Relaxed surfaces of Sc2Cr3O12 (Fmm2)

Miller indices refer to the conventional cell with roughly a = 5.7 Å, b = 18.5 Å, c = 8.5 Å. A slab's termination, or an adsorbate's site, needn't be the most stable one. Unless it was free, the lattice is the bulk crystal's, which may come from another functional.

A (010) slab (6 Cr, 24 O and 4 Sc atoms), relaxed in r2SCAN+rVV10:
34
Lattice="5.1149 0 0 -1.9232 4.7396 0 0 0 33.0681" pbc="T T F"
O 3.249 1.257 7.399
Cr 2.593 1.698 8.741
O 1.043 1.104 8.859
O 2.561 3.358 8.859
O 3.456 1.117 10.045
Sc -1.922 4.739 10.138
O -0.121 3.526 10.6
O 0.646 1.3 11.893
Cr 0.669 2.994 11.892
O 2.23 3.652 11.893
O -0.126 3.529 13.181
Sc 0 0 13.645
O 3.448 1.123 13.706
O 1.043 1.112 14.917
O 2.554 3.355 14.917
Cr 2.597 1.696 15.019
O 3.279 1.236 16.348
O -0.24 3.606 16.72
Cr -0.922 4.065 18.049
O 0.958 0.986 18.151
O 2.639 3.481 18.151
Sc 1.596 2.37 19.423
O -0.071 3.492 19.362
O 3.393 1.159 19.887
Cr 4.188 0.624 21.176
O 0.634 1.282 21.175
O 2.242 3.67 21.175
O 3.398 1.156 22.468
Sc 1.597 2.369 22.93
O -0.063 3.487 23.023
O 0.965 0.989 24.21
O 2.639 3.473 24.21
Cr -0.926 4.068 24.327
O -0.27 3.627 25.67

A (010) slab (9 Cr, 36 O and 6 Sc atoms), relaxed in r2SCAN+rVV10 with the first 19 atoms held:
51
Lattice="5.1149 0 0 -1.9232 4.7396 0 0 0 42.3296" pbc="T T F"
O 3.279 1.237 16.357
O -0.24 3.606 16.711
Cr -0.923 4.066 18.04
O 0.956 0.986 18.142
O 2.637 3.483 18.142
Sc 1.596 2.37 19.413
O -0.073 3.494 19.353
O 3.394 1.159 19.875
Cr 4.187 0.625 21.165
O 0.634 1.282 21.165
O 2.242 3.67 21.165
O 3.394 1.159 22.455
Sc 1.596 2.37 22.916
O -0.073 3.494 22.976
O 0.956 0.986 24.188
O 2.637 3.483 24.188
Cr -0.923 4.066 24.289
O -0.24 3.606 25.618
O 3.279 1.237 25.973
O 3.255 1.253 7.402
Cr 2.599 1.695 8.744
O 1.049 1.099 8.862
O 2.567 3.354 8.862
O 3.462 1.113 10.047
Sc -1.915 4.734 10.141
O -0.115 3.522 10.603
O 0.654 1.296 11.896
Cr 0.676 2.989 11.895
O 2.237 3.647 11.896
O -0.119 3.524 13.184
Sc -1.917 4.735 13.648
O 3.453 1.119 13.714
O 1.046 1.11 14.92
O 2.557 3.353 14.92
Cr 2.6 1.693 15.025
Cr 2.6 1.693 27.305
O 1.046 1.11 27.41
O 2.557 3.353 27.41
O 3.453 1.119 28.616
Sc -1.917 4.735 28.682
O -0.119 3.524 29.146
O 0.654 1.296 30.434
Cr 0.676 2.989 30.435
O 2.237 3.647 30.434
O -0.115 3.522 31.727
Sc -1.915 4.734 32.189
O 3.462 1.113 32.282
O 1.049 1.099 33.467
O 2.567 3.354 33.467
Cr 2.599 1.695 33.586
O 3.255 1.253 34.927
